Relaxed structures from a DFT study of these cases:
- an O vacancy near the interface of amorphous HfO2 on amorphous In2O3
- an O vacancy with added F near the interface of amorphous HfO2 on amorphous In2O3

They can include metastable forms and reference structures, such as a clean host or a free molecule. Learned potentials proposed many of the starting structures, and made any amorphous part.

A periodic cell (FHf40In52O158, charge -1), relaxed in r2SCAN:
251
Lattice="11 0 0 0 11 0 0 0 26.2338" pbc="T T T"
O 10.884 9.492 0.002
Hf 7.713 8.144 0.203
O 5.845 9.481 0.228
Hf 5.532 5.515 0.308
O 9.521 7.152 0.255
O 10.985 4.577 0.388
O 3.856 6.492 0.53
In 9.84 0.237 0.625
O 1.066 0.841 0.553
In 1.785 5.715 0.613
O 7.735 0.86 0.729
O 2.714 3.693 0.981
O 2.798 9.691 1.107
In 5.728 0.36 1.371
In 0.756 2.919 1.403
In 4.335 8.321 1.443
O 3.777 1.288 1.58
O 6.461 7.222 1.631
O 8.66 9.335 1.657
O 9.895 1.994 1.874
In 10.708 8.341 1.903
In 7.924 2.893 2.031
O 5.566 4.633 2.083
O 1.497 7.278 2.092
In 2.119 0.165 2.446
O 6.098 2.034 2.615
In 4.182 3.087 2.686
O 1.008 4.777 2.873
O 8.26 4.781 2.943
O 0.187 10.206 3.051
O 5.603 10.159 3.17
O 1.36 1.971 3.269
In 7.471 9.196 3.323
In 6.502 5.949 3.438
O 4.238 7.515 3.409
In 10.144 5.349 3.607
O 10.026 7.47 3.743
In 2.344 6.462 3.802
In 10.268 1.445 3.903
O 8.233 2.047 4.077
O 3.484 4.533 4.153
O 7.163 7.588 4.488
O 2.658 10.586 4.494
In 6.321 0.973 4.564
O 4.341 2.027 4.63
O 10.421 3.435 4.732
In 1.564 3.617 4.653
In 4.212 9.066 4.854
O 7.899 10.476 4.891
In 0.78 9.616 5.033
O 2.218 8.066 5.286
O 6.42 5.025 5.397
In 8.3 3.589 5.543
O 1.26 5.597 5.559
O 10.695 0.485 5.677
O 9.23 5.498 5.66
In 8.951 7.527 5.654
In 4.784 3.754 5.798
O 5.086 10.69 6.09
In 3.217 0.882 6.151
O 6.685 2.398 6.21
O 1.821 2.546 6.415
O 10.349 8.915 6.453
O 4.604 7.956 6.646
In 8.966 10.567 6.646
In 10.755 4.963 7.028
In 2.623 6.755 7.003
O 4.171 5.244 7.197
In 6.002 6.376 7.155
O 7.576 7.92 7.179
O 4.216 2.401 7.43
O 9.626 3.125 7.409
In 0.326 1.587 7.527
O 1.885 10.89 7.614
In 6.024 1.465 7.924
In 5.71 9.388 7.879
O 7.386 10.806 8.035
O 1.579 5.033 8.13
O 10.088 6.498 8.29
O 10.093 0.126 8.374
In 2.947 3.587 8.569
O 7.285 5.194 8.579
O 1.694 7.731 8.578
In 0.352 9.297 8.564
O 4.71 0.067 8.906
In 8.256 7.197 9.086
O 5.912 7.682 9.099
O 1.471 2.151 9.333
In 8.689 3.494 9.342
O 6.7 2.447 9.613
In 2.655 0.303 9.653
In 0.713 6.082 9.706
O 9.553 8.879 9.664
O 10.446 4.371 9.954
In 8.602 10.816 9.987
O 4.064 4.269 10.121
In 6.056 4.514 10.177
O 1.222 10.021 10.456
O 9.337 1.801 10.646
O 6.723 9.989 10.77
In 5.456 0.657 10.912
In 0.339 2.872 11.07
In 5.514 8.049 11.132
F 3.975 9.807 11.063
O 3.571 1.452 11.198
O 3.472 7.246 11.212
O 7.949 7.325 11.168
O 7.844 4.281 11.322
O 0.486 7.155 11.444
O 1.652 4.657 11.532
O 5.732 5.93 11.727
In 9.724 8.276 11.78
In 2.086 8.632 11.766
In 3.652 5.337 11.958
O 9.034 10.276 12.058
In 8.233 2.566 12.415
O 6.691 1.137 12.478
O 0.949 1.575 12.724
In 7.655 5.92 12.711
O 10.23 3.669 12.876
In 0.22 5.503 12.917
In 3.013 2.26 13.045
O 4.473 3.687 13.124
O 5.819 8.643 13.178
In 7.203 10.212 13.202
In 10.516 0.008 13.267
O 0.203 9.053 13.307
O 9.515 6.798 13.396
O 3.074 8.95 13.588
O 9.256 1.552 13.998
O 7.188 3.451 14.167
O 1.626 3.888 14.22
O 4.007 6.048 14.192
O 3.647 0.964 14.552
Hf 0.112 2.647 14.588
O 6.746 6 14.583
O 0.781 6.403 14.734
Hf 4.524 8.055 14.712
O 8.7 9.24 14.684
Hf 5.408 4.314 14.804
In 2.227 10.384 14.793
O 6.887 0.338 15.135
O 0.504 0.537 15.124
Hf 10.44 8.018 15.089
Hf 2.433 5.493 15.518
Hf 7.931 2.191 15.603
O 9.681 3.63 15.644
O 1.188 8.807 15.736
O 3.595 3.839 15.936
O 6.163 8.406 15.859
O 3.846 9.742 16.078
Hf 4.914 0.601 16.167
O 5.897 2.588 16.262
O 9.244 6.527 16.271
O 3.337 7.165 16.343
Hf 7.16 6.825 16.437
Hf 8.073 10.058 16.465
O 9.133 0.819 16.578
O 0.885 2.441 16.604
O 5.705 5.352 16.709
O 10.049 9.388 16.89
Hf 9.403 4.731 17.279
Hf 0.085 0.743 17.373
O 1.738 5.05 17.369
Hf 2.277 8.516 17.382
O 8.041 3.225 17.465
O 6.236 10.702 17.463
O 3.656 1.159 17.607
Hf 2.57 3.113 17.636
O 7.847 8.361 17.762
O 1.521 10.406 17.878
Hf 6.242 3.973 17.994
O 0.663 7.484 18.148
O 7.656 5.606 18.243
O 4.402 3.426 18.555
O 10.611 4.443 18.789
Hf 9.911 8.612 18.783
O 8.473 10.377 18.811
O 10.089 1.539 19.026
O 1.504 1.663 18.952
Hf 6.569 9.667 19.108
O 3.177 9.029 19.209
Hf 2.925 0.145 19.359
Hf 1.211 5.818 19.368
O 5.842 7.827 19.377
O 2.132 3.883 19.634
O 3.156 6.252 19.578
O 9.083 7.164 19.891
O 4.968 10.722 19.894
Hf 0.246 2.913 20.119
O 6.141 4.454 20.078
Hf 7.158 6.387 20.199
O 10.501 9.87 20.236
Hf 8.948 0.582 20.413
Hf 4.093 3.657 20.518
Hf 4.035 7.653 20.517
O 7.211 1.78 20.581
O 0.538 7.39 20.674
O 3.667 1.692 20.783
O 7.183 10.223 21.049
O 0.292 4.894 21.186
O 1.934 10.734 21.204
O 9.589 2.47 21.327
O 8.433 5.119 21.291
Hf 5.628 0.76 21.524
O 5.495 6.629 21.515
Hf 0.856 9.08 21.724
Hf 7.454 3.469 21.819
Hf 9.911 6.514 21.831
O 1.094 2.45 21.988
O 3.203 4.71 21.978
O 7.813 7.585 21.973
O 5.38 2.834 22.141
O 2.803 8.038 22.06
O 9.336 0.101 22.36
O 10.023 8.508 22.634
O 4.266 10.906 22.717
Hf 2.482 1.047 22.809
Hf 8.052 9.541 22.868
Hf 1.324 4.43 23.019
O 6.475 4.755 23.202
O 0.633 6.431 23.232
Hf 10.242 1.765 23.27
Hf 6.527 6.775 23.375
O 6.794 0.295 23.505
O 8.219 2.741 23.492
Hf 4.45 4.387 23.61
O 6.171 8.805 23.629
O 0.825 0.574 23.812
O 3 2.808 23.807
O 1.166 9.015 23.817
O 9.18 6.272 23.881
O 10.754 3.636 23.996
O 4.597 6.416 23.999
Hf 2.642 7.293 24.022
O 2.515 5.216 24.493
Hf 5.045 10.288 24.528
Hf 10.479 7.857 24.681
O 8.587 9.003 24.788
O 3.152 0.42 24.856
O 3.535 8.905 24.907
O 9.376 1.095 25.005
Hf 7.449 1.749 25.092
In 9.399 4.74 25.311
O 6.905 6.54 25.427
O 4.975 3.886 25.511
O 5.493 1.13 25.562
O 1.283 7.36 25.609
Hf 1.793 10.082 25.55
In 3.541 2.241 25.868
O 7.859 3.565 26.159

A periodic cell (FHf40In52O158, net moment 1 μB), relaxed in r2SCAN:
251
Lattice="11 0 0 0 11 0 0 0 26.2338" pbc="T T T"
O 9.53 7.143 0.246
Hf 7.722 8.138 0.19
O 5.846 9.465 0.245
Hf 5.598 5.47 0.313
O 10.995 4.577 0.404
In 1.821 5.692 0.534
O 3.91 6.441 0.521
In 9.84 0.236 0.627
O 1.065 0.83 0.569
O 7.733 0.878 0.74
O 2.721 3.678 0.989
O 2.792 9.668 1.111
In 5.728 0.346 1.379
In 0.761 2.913 1.418
In 4.326 8.29 1.394
O 3.778 1.271 1.587
O 6.521 7.175 1.627
O 8.672 9.339 1.642
O 9.903 1.989 1.894
In 10.728 8.312 1.874
In 7.927 2.868 2.05
O 5.602 4.593 2.094
O 1.509 7.22 2.058
In 2.121 0.143 2.451
O 6.102 2.009 2.643
In 4.195 3.064 2.689
O 1.011 4.732 2.907
O 8.246 4.699 3.128
O 0.204 10.158 3.052
O 5.611 10.155 3.193
O 1.359 1.942 3.291
In 7.479 9.187 3.295
In 6.46 5.954 3.447
O 4.274 7.483 3.374
In 10.171 5.333 3.642
O 10.015 7.445 3.716
In 2.373 6.42 3.76
In 10.283 1.425 3.926
O 8.25 1.983 4.09
O 3.504 4.52 4.152
O 7.127 7.599 4.486
O 2.665 10.557 4.508
In 6.332 0.943 4.575
O 4.331 2.011 4.64
In 1.59 3.584 4.661
O 10.431 3.418 4.794
In 4.237 9.047 4.821
O 7.904 10.415 4.909
In 0.785 9.562 5.023
O 2.24 8.022 5.238
O 6.415 5.039 5.411
In 8.28 3.625 5.458
O 1.28 5.566 5.572
In 8.92 7.529 5.599
O 10.714 0.435 5.69
O 9.271 5.514 5.738
In 4.798 3.735 5.8
O 5.094 10.681 6.097
In 3.216 0.859 6.153
O 6.693 2.415 6.197
O 1.822 2.534 6.442
O 10.361 8.846 6.47
O 4.61 7.947 6.629
In 8.982 10.52 6.649
In 10.806 4.876 7.025
In 2.635 6.726 6.957
O 4.175 5.225 7.202
In 6.001 6.367 7.154
O 7.616 7.856 7.2
O 4.227 2.378 7.427
In 0.315 1.567 7.535
O 9.645 3.103 7.455
O 1.888 10.886 7.647
In 6.04 1.45 7.902
In 5.688 9.392 7.873
O 7.392 10.787 8.026
O 1.591 5 8.155
O 10.091 0.101 8.385
O 10.079 6.243 8.543
O 1.64 7.687 8.506
In 2.961 3.548 8.563
O 7.255 5.194 8.609
In 0.377 9.314 8.58
O 4.712 0.065 8.905
In 8.191 7.191 9.142
O 5.895 7.696 9.1
In 8.648 3.515 9.327
O 1.44 2.161 9.352
O 6.67 2.436 9.613
O 9.555 8.828 9.632
In 2.661 0.299 9.672
In 0.963 6.074 9.809
O 10.374 4.518 9.969
In 8.605 10.803 9.971
O 4.022 4.277 10.136
In 6.014 4.503 10.196
O 1.228 10.009 10.459
O 9.349 1.858 10.616
O 6.726 10.004 10.765
In 5.482 0.69 10.89
In 0.314 2.884 11.06
O 3.375 7.219 11.149
In 5.462 8.066 11.128
F 3.967 9.791 11.063
O 3.585 1.454 11.188
O 7.912 7.365 11.202
O 7.807 4.299 11.323
O 1.618 4.676 11.493
O 0.479 7.166 11.473
O 5.696 5.96 11.716
In 9.719 8.279 11.776
In 2.061 8.648 11.822
In 3.64 5.348 11.994
O 9.056 10.295 12.019
In 8.229 2.591 12.413
O 6.707 1.151 12.469
O 0.949 1.59 12.719
In 7.617 5.945 12.723
O 10.223 3.679 12.824
In 0.189 5.52 12.935
In 3.017 2.249 13.038
O 4.464 3.692 13.121
O 5.809 8.652 13.163
In 7.206 10.217 13.179
In 10.498 0.007 13.294
O 0.213 9.065 13.3
O 9.49 6.813 13.399
O 3.09 8.961 13.601
O 9.262 1.577 13.987
O 7.185 3.476 14.166
O 1.606 3.928 14.189
O 3.982 6.064 14.174
O 3.649 0.972 14.551
Hf 0.119 2.657 14.581
O 6.697 6.029 14.584
O 8.723 9.302 14.641
O 0.763 6.423 14.742
Hf 4.54 8.068 14.724
Hf 5.397 4.319 14.814
In 2.235 10.397 14.81
O 6.886 0.355 15.124
O 0.509 0.553 15.122
Hf 10.434 8.04 15.095
Hf 2.421 5.513 15.518
Hf 7.93 2.2 15.595
O 9.685 3.651 15.618
O 1.19 8.821 15.73
O 6.203 8.443 15.838
O 3.58 3.853 15.922
O 3.861 9.749 16.08
Hf 4.92 0.614 16.169
O 5.894 2.603 16.256
O 9.22 6.537 16.255
O 3.343 7.177 16.34
Hf 7.154 6.836 16.451
Hf 8.065 10.065 16.451
O 9.135 0.825 16.567
O 0.885 2.463 16.588
O 5.7 5.357 16.716
O 10.028 9.362 16.865
Hf 9.405 4.741 17.267
Hf 0.086 0.773 17.375
O 8.047 3.236 17.449
O 1.733 5.065 17.366
Hf 2.27 8.524 17.383
O 6.243 10.724 17.462
O 3.652 1.173 17.601
Hf 2.568 3.13 17.637
O 7.837 8.372 17.764
O 1.509 10.419 17.868
Hf 6.248 3.979 17.999
O 0.656 7.494 18.137
O 7.66 5.612 18.241
O 4.399 3.443 18.548
O 10.607 4.455 18.783
Hf 9.904 8.624 18.781
O 8.48 10.388 18.804
O 1.497 1.682 18.939
O 10.082 1.558 19.026
Hf 6.572 9.681 19.106
O 3.169 9.05 19.198
Hf 2.921 0.161 19.353
Hf 1.205 5.831 19.364
O 5.84 7.841 19.362
O 2.129 3.897 19.633
O 3.149 6.27 19.564
O 9.079 7.181 19.889
O 4.964 10.731 19.891
Hf 0.239 2.929 20.122
O 6.141 4.461 20.076
Hf 7.157 6.399 20.195
O 10.5 9.886 20.23
Hf 8.946 0.593 20.414
Hf 4.09 3.672 20.515
Hf 4.034 7.67 20.498
O 7.209 1.794 20.582
O 0.533 7.402 20.663
O 3.67 1.705 20.772
O 7.184 10.237 21.047
O 0.286 4.902 21.184
O 1.931 10.753 21.197
O 9.584 2.482 21.334
O 8.43 5.13 21.286
Hf 5.622 0.775 21.517
O 5.49 6.642 21.495
Hf 0.854 9.095 21.711
Hf 7.454 3.482 21.822
Hf 9.911 6.524 21.826
O 1.092 2.462 21.986
O 3.198 4.719 21.98
O 7.809 7.593 21.974
O 2.803 8.063 22.039
O 5.376 2.847 22.14
O 9.335 0.113 22.362
O 10.024 8.517 22.626
O 4.266 10.922 22.72
Hf 2.473 1.055 22.811
Hf 8.053 9.551 22.867
Hf 1.323 4.437 23.016
O 6.468 4.77 23.197
O 0.654 6.448 23.216
Hf 10.237 1.778 23.277
Hf 6.5 6.792 23.357
O 6.797 0.311 23.517
O 8.214 2.767 23.508
Hf 4.449 4.389 23.608
O 6.17 8.822 23.628
O 0.819 0.592 23.818
O 2.997 2.813 23.809
O 1.171 9.034 23.802
O 9.213 6.274 23.88
O 10.759 3.646 24.003
O 4.574 6.426 23.956
Hf 2.641 7.307 23.992
O 2.506 5.222 24.509
Hf 5.043 10.299 24.523
Hf 10.487 7.865 24.665
O 8.596 9.007 24.782
O 3.147 0.418 24.859
O 3.542 8.902 24.909
O 9.368 1.115 25.017
Hf 7.442 1.764 25.098
In 9.409 4.749 25.321
O 6.903 6.549 25.401
O 4.987 3.871 25.503
O 5.491 1.123 25.576
O 1.298 7.384 25.597
Hf 1.793 10.073 25.551
In 3.541 2.233 25.869
O 7.842 3.605 26.194
O 10.883 9.491 26.23

A periodic cell (FHf40In52O158, charge +1), relaxed in r2SCAN:
251
Lattice="11 0 0 0 11 0 0 0 26.2338" pbc="T T T"
O 10.882 9.488 0
Hf 7.72 8.14 0.192
O 5.848 9.473 0.238
Hf 5.582 5.477 0.317
O 9.527 7.147 0.255
O 10.995 4.573 0.406
In 1.829 5.677 0.512
O 3.898 6.453 0.528
In 9.834 0.232 0.624
O 1.068 0.824 0.567
O 7.732 0.879 0.737
O 2.718 3.675 0.989
O 2.772 9.639 1.131
In 5.733 0.349 1.377
In 0.76 2.899 1.398
In 4.353 8.299 1.405
O 3.78 1.266 1.584
O 6.499 7.194 1.632
O 8.664 9.344 1.647
O 9.902 1.986 1.885
In 10.709 8.326 1.879
In 7.926 2.871 2.041
O 5.586 4.6 2.096
O 1.47 7.183 2.064
In 2.123 0.146 2.451
O 6.103 2.011 2.642
In 4.191 3.062 2.692
O 1 4.762 2.908
O 8.242 4.718 3.073
O 0.2 10.173 3.053
O 5.602 10.149 3.186
O 1.365 1.962 3.278
In 7.473 9.188 3.304
In 6.471 5.95 3.444
O 4.255 7.49 3.382
In 10.145 5.352 3.622
O 10.015 7.466 3.725
In 2.377 6.43 3.78
In 10.283 1.428 3.911
O 8.251 2.002 4.091
O 3.492 4.516 4.155
O 7.135 7.593 4.487
O 2.661 10.567 4.506
In 6.329 0.951 4.573
O 4.336 2.011 4.642
In 1.58 3.596 4.664
O 10.432 3.429 4.762
In 4.225 9.053 4.825
O 7.895 10.432 4.909
In 0.781 9.581 5.029
O 2.229 8.036 5.254
O 6.413 5.03 5.407
In 8.282 3.618 5.479
O 1.282 5.578 5.571
In 8.925 7.541 5.618
O 10.709 0.461 5.685
O 9.249 5.516 5.696
In 4.793 3.735 5.804
O 5.091 10.678 6.098
In 3.216 0.865 6.153
O 6.694 2.408 6.204
O 1.829 2.542 6.436
O 10.352 8.88 6.471
O 4.602 7.941 6.632
In 8.976 10.553 6.647
In 10.78 4.939 7.018
In 2.636 6.733 6.974
In 6.004 6.369 7.138
O 4.178 5.226 7.21
O 7.584 7.891 7.185
O 4.224 2.381 7.436
O 9.642 3.134 7.438
In 0.32 1.586 7.527
O 1.886 10.884 7.634
In 5.701 9.395 7.846
In 6.039 1.459 7.913
O 7.396 10.799 8.046
O 1.579 5.014 8.147
O 10.095 0.124 8.381
O 10.081 6.369 8.431
O 1.652 7.699 8.536
In 2.952 3.566 8.56
O 7.271 5.207 8.599
In 0.365 9.319 8.567
O 4.72 0.066 8.916
In 8.223 7.209 9.106
O 5.91 7.726 9.108
O 1.454 2.153 9.344
In 8.671 3.523 9.331
O 6.679 2.448 9.621
O 9.551 8.863 9.65
In 2.66 0.3 9.657
In 0.824 6.065 9.763
O 10.422 4.426 10.004
In 8.618 10.827 9.979
O 4.037 4.273 10.132
In 6.026 4.509 10.174
O 1.23 10.01 10.45
O 9.33 1.843 10.629
O 6.731 10.033 10.814
In 5.46 0.704 10.893
In 0.329 2.851 11.069
In 5.483 8.084 11.126
F 3.971 9.796 11.074
O 3.567 1.455 11.195
O 3.417 7.232 11.165
O 7.905 7.373 11.184
O 7.813 4.315 11.324
O 1.631 4.673 11.502
O 0.481 7.161 11.461
O 5.697 5.962 11.711
In 9.721 8.287 11.773
In 2.058 8.646 11.804
In 3.639 5.337 11.975
O 9.05 10.297 12.035
In 8.245 2.6 12.414
O 6.703 1.154 12.47
O 0.945 1.577 12.728
In 7.624 5.957 12.716
O 10.225 3.675 12.847
In 0.2 5.513 12.923
In 3.011 2.252 13.046
O 4.463 3.692 13.112
O 5.805 8.641 13.168
In 7.205 10.208 13.191
O 0.207 9.052 13.3
In 10.492 10.993 13.315
O 9.493 6.806 13.384
O 3.069 8.952 13.6
O 9.259 1.569 13.992
O 7.173 3.439 14.158
O 1.611 3.917 14.193
O 3.989 6.057 14.176
O 3.659 0.967 14.548
Hf 0.115 2.652 14.586
O 6.722 5.989 14.581
O 8.715 9.281 14.64
O 0.768 6.418 14.734
Hf 4.521 8.06 14.721
Hf 5.394 4.304 14.814
In 2.237 10.402 14.809
O 6.891 0.339 15.12
O 0.514 0.553 15.132
Hf 10.416 8.012 15.088
Hf 2.421 5.502 15.517
Hf 7.936 2.184 15.605
O 9.672 3.632 15.625
O 1.172 8.826 15.736
O 6.189 8.412 15.827
O 3.583 3.843 15.918
O 3.852 9.742 16.081
Hf 4.92 0.611 16.174
O 9.217 6.509 16.244
O 5.896 2.589 16.257
O 3.325 7.179 16.332
Hf 7.155 6.816 16.452
Hf 8.07 10.053 16.452
O 9.148 0.803 16.567
O 0.885 2.474 16.591
O 5.699 5.343 16.713
O 10.023 9.292 16.854
Hf 9.4 4.726 17.277
Hf 0.098 0.791 17.389
O 1.744 5.061 17.367
Hf 2.282 8.527 17.398
O 8.046 3.216 17.461
O 6.25 10.711 17.455
O 3.65 1.165 17.6
Hf 2.573 3.129 17.646
O 7.829 8.361 17.746
O 1.497 10.413 17.873
Hf 6.25 3.97 18.005
O 0.673 7.49 18.14
O 7.661 5.602 18.241
O 4.403 3.434 18.55
O 10.614 4.455 18.784
Hf 9.931 8.612 18.806
O 8.499 10.367 18.797
O 1.5 1.682 18.939
O 10.083 1.563 19.026
Hf 6.58 9.675 19.108
O 3.178 9.052 19.198
Hf 2.929 0.16 19.365
Hf 1.213 5.828 19.369
O 5.847 7.838 19.363
O 2.136 3.897 19.636
O 3.154 6.278 19.562
O 9.07 7.186 19.888
O 4.974 10.725 19.891
Hf 0.241 2.93 20.129
O 6.141 4.459 20.078
Hf 7.154 6.393 20.205
O 10.509 9.892 20.24
Hf 8.95 0.588 20.414
Hf 4.096 3.666 20.521
Hf 4.039 7.671 20.505
O 7.213 1.79 20.579
O 0.519 7.41 20.654
O 3.674 1.699 20.771
O 7.197 10.232 21.041
O 0.291 4.904 21.186
O 1.935 10.75 21.199
O 9.588 2.478 21.335
O 8.438 5.125 21.281
Hf 5.631 0.769 21.522
O 5.491 6.643 21.5
Hf 0.857 9.095 21.721
Hf 7.46 3.477 21.822
Hf 9.91 6.522 21.833
O 1.097 2.462 21.987
O 3.204 4.718 21.983
O 7.812 7.583 21.979
O 2.799 8.06 22.039
O 5.38 2.842 22.142
O 9.336 0.111 22.362
O 10.024 8.516 22.631
O 4.265 10.919 22.719
Hf 2.477 1.053 22.816
Hf 8.055 9.549 22.869
Hf 1.327 4.434 23.018
O 6.472 4.77 23.193
O 0.658 6.449 23.214
Hf 10.24 1.774 23.278
Hf 6.504 6.79 23.369
O 6.795 0.31 23.505
O 8.221 2.767 23.507
Hf 4.455 4.386 23.609
O 6.171 8.82 23.625
O 0.821 0.586 23.816
O 3.002 2.812 23.811
O 1.171 9.03 23.81
O 9.215 6.272 23.886
O 10.765 3.643 24.006
O 4.577 6.423 23.963
Hf 2.643 7.307 23.996
O 2.506 5.221 24.514
Hf 5.044 10.298 24.522
Hf 10.484 7.864 24.672
O 8.594 9.005 24.785
O 3.148 0.413 24.865
O 3.541 8.902 24.913
O 9.368 1.109 25.014
Hf 7.444 1.763 25.095
In 9.407 4.741 25.319
O 6.902 6.547 25.411
O 4.984 3.875 25.506
O 5.494 1.125 25.57
O 1.296 7.38 25.602
Hf 1.795 10.069 25.556
In 3.548 2.232 25.868
O 7.845 3.596 26.185

A periodic cell (FHf40In52O158, charge +1), relaxed in r2SCAN:
251
Lattice="11 0 0 0 11 0 0 0 26.2338" pbc="T T T"
O 10.876 9.497 0.012
Hf 7.722 8.13 0.21
Hf 5.652 5.438 0.347
O 9.531 7.139 0.254
O 5.829 9.447 0.283
O 10.993 4.581 0.451
In 1.834 5.682 0.512
O 3.945 6.396 0.517
In 9.823 0.234 0.622
O 1.063 0.839 0.574
O 7.726 0.882 0.748
O 2.728 3.675 1.001
O 2.766 9.689 1.103
In 4.257 8.274 1.33
In 5.729 0.333 1.399
In 0.775 2.904 1.419
O 3.787 1.268 1.604
O 6.593 7.125 1.65
O 8.678 9.333 1.668
O 9.913 1.98 1.886
In 10.744 8.318 1.881
O 1.54 7.241 2.021
In 7.938 2.852 2.06
O 5.611 4.572 2.134
In 2.126 0.147 2.453
O 6.109 2.001 2.657
In 4.196 3.055 2.714
O 1.072 4.771 2.938
O 8.298 4.69 3.085
O 0.214 10.171 3.087
O 5.637 10.166 3.249
O 1.393 1.951 3.299
O 4.269 7.506 3.323
In 7.475 9.138 3.31
In 6.546 5.904 3.455
In 10.197 5.318 3.641
In 2.397 6.417 3.713
O 10.084 7.44 3.745
In 10.305 1.391 3.897
O 8.269 1.951 4.098
O 3.537 4.5 4.215
O 7.181 7.547 4.513
O 2.688 10.538 4.508
In 6.367 0.916 4.561
O 4.355 1.958 4.66
O 10.445 3.394 4.721
In 1.59 3.587 4.687
In 4.263 9.027 4.799
O 7.901 10.366 4.938
In 0.824 9.569 5.053
O 2.274 7.991 5.242
O 6.494 4.953 5.412
In 8.365 3.562 5.507
O 1.301 5.539 5.625
In 8.997 7.524 5.613
O 10.711 0.458 5.695
In 4.871 3.653 5.814
O 9.314 5.497 5.758
In 3.199 0.844 6.141
O 6.731 2.34 6.223
O 5.086 10.626 6.172
O 1.844 2.585 6.499
O 4.696 7.804 6.537
O 10.403 8.888 6.506
In 8.978 10.553 6.655
In 2.792 6.576 6.825
In 10.815 4.992 7.143
In 6.133 6.289 7.115
O 7.681 7.821 7.208
O 4.297 5.111 7.257
O 9.657 3.122 7.399
In 0.312 1.581 7.525
O 4.222 2.285 7.461
O 1.826 10.877 7.571
In 6.005 1.3 7.853
In 5.695 9.271 7.858
O 7.385 10.695 8.078
O 1.713 5.161 8.214
O 10.065 0.129 8.401
O 10.359 6.639 8.44
O 1.937 7.848 8.425
In 2.975 3.555 8.539
O 7.372 5.138 8.6
In 0.239 9.273 8.58
F 3.117 8.647 8.757
O 4.687 10.91 8.983
In 8.345 7.139 9.107
O 5.953 7.596 9.085
In 8.669 3.402 9.316
O 1.508 2.122 9.367
In 2.629 0.264 9.562
O 6.624 2.359 9.565
O 9.511 8.881 9.735
O 10.498 4.22 9.83
In 0.772 5.872 9.912
In 8.568 10.793 10.028
In 6.036 4.485 10.144
O 4.046 4.133 10.199
O 1.302 9.882 10.374
O 9.293 1.77 10.642
In 5.549 0.791 10.819
O 6.624 9.972 10.846
In 0.314 2.78 11.111
In 5.641 7.963 11.138
O 7.928 7.259 11.181
O 3.501 7.38 11.247
O 3.571 1.014 11.309
O 7.831 4.247 11.27
O 0.438 7.13 11.482
O 1.64 4.697 11.565
O 5.72 5.874 11.718
In 9.662 8.258 11.853
In 1.956 8.598 11.905
In 3.649 5.386 11.986
O 8.965 10.269 12.094
In 8.239 2.578 12.427
O 6.667 1.2 12.473
O 1.012 1.64 12.795
O 10.197 3.668 12.828
In 7.649 5.832 12.752
In 3.071 2.165 12.976
In 0.199 5.486 13.041
O 4.405 3.686 13.131
O 5.802 8.623 13.165
In 7.085 10.256 13.191
O 0.192 9.023 13.307
O 9.474 6.773 13.441
O 3.118 9.085 13.551
In 10.224 10.828 13.641
O 9.237 1.604 14.025
O 7.174 3.494 14.157
O 3.967 6.09 14.171
O 1.497 4.05 14.281
O 3.655 1.012 14.595
Hf 0.124 2.653 14.588
O 6.694 6.021 14.59
Hf 4.511 8.106 14.731
O 8.789 9.376 14.663
Hf 5.37 4.326 14.818
O 0.781 6.495 14.79
In 2.229 10.457 14.806
O 6.874 0.356 15.132
O 0.483 0.557 15.171
Hf 10.447 8.011 15.189
Hf 7.919 2.23 15.621
O 9.662 3.649 15.639
Hf 2.424 5.529 15.551
O 1.19 8.883 15.732
O 6.204 8.458 15.806
O 3.566 3.865 15.931
O 3.852 9.771 16.078
Hf 4.909 0.637 16.202
O 5.883 2.622 16.257
O 9.205 6.545 16.276
O 3.345 7.216 16.343
Hf 7.128 6.845 16.459
Hf 8.049 10.082 16.502
O 9.121 0.835 16.58
O 0.883 2.469 16.599
O 5.675 5.369 16.718
O 10.017 9.357 16.904
Hf 9.382 4.743 17.287
Hf 0.078 0.798 17.42
O 1.735 5.08 17.39
Hf 2.267 8.559 17.39
O 8.024 3.241 17.478
O 6.237 10.741 17.485
O 3.639 1.185 17.627
Hf 2.554 3.142 17.659
O 7.806 8.382 17.766
O 1.491 10.438 17.901
Hf 6.227 3.999 18.014
O 0.654 7.505 18.113
O 7.636 5.625 18.248
O 4.385 3.454 18.562
O 10.597 4.47 18.788
Hf 9.918 8.632 18.826
O 8.473 10.393 18.817
O 10.057 1.587 19.044
O 1.478 1.7 18.959
Hf 6.56 9.691 19.135
O 3.165 9.072 19.2
Hf 2.911 0.177 19.383
Hf 1.198 5.847 19.367
O 5.823 7.855 19.366
O 2.117 3.913 19.649
O 3.135 6.291 19.571
O 9.044 7.205 19.902
O 4.956 10.742 19.915
Hf 0.222 2.951 20.143
O 6.123 4.477 20.088
Hf 7.135 6.411 20.211
O 10.491 9.923 20.252
Hf 8.932 0.609 20.435
Hf 4.08 3.684 20.533
Hf 4.019 7.691 20.503
O 7.197 1.808 20.6
O 0.489 7.441 20.63
O 3.655 1.719 20.794
O 7.182 10.249 21.065
O 0.272 4.924 21.189
O 1.917 10.771 21.215
O 8.42 5.143 21.289
O 9.572 2.498 21.354
Hf 5.617 0.79 21.541
O 5.473 6.665 21.496
Hf 0.841 9.112 21.724
Hf 7.443 3.499 21.839
Hf 9.893 6.538 21.836
O 1.079 2.482 22.004
O 3.186 4.732 21.992
O 7.795 7.6 21.998
O 2.777 8.089 22.034
O 5.364 2.862 22.157
O 9.324 0.132 22.384
O 10.01 8.531 22.634
O 4.253 10.929 22.735
Hf 2.466 1.075 22.827
Hf 8.049 9.563 22.889
Hf 1.311 4.454 23.023
O 6.452 4.795 23.2
O 0.666 6.476 23.192
Hf 10.226 1.801 23.295
Hf 6.464 6.817 23.367
O 6.782 0.335 23.527
O 8.204 2.791 23.526
Hf 4.436 4.405 23.623
O 6.161 8.846 23.644
O 0.811 0.612 23.841
O 2.993 2.828 23.823
O 1.157 9.055 23.811
O 9.237 6.279 23.896
O 4.54 6.45 23.934
O 10.755 3.667 24.028
Hf 2.621 7.324 23.987
O 2.491 5.234 24.523
Hf 5.029 10.313 24.534
Hf 10.478 7.875 24.673
O 8.593 9.019 24.801
O 3.144 0.437 24.866
O 3.527 8.911 24.93
O 9.352 1.138 25.03
Hf 7.427 1.784 25.108
In 9.412 4.771 25.358
O 6.888 6.565 25.4
O 5 3.871 25.508
Hf 1.772 10.108 25.545
O 5.488 1.118 25.599
O 1.284 7.378 25.592
In 3.554 2.241 25.882
O 7.817 3.637 26.215
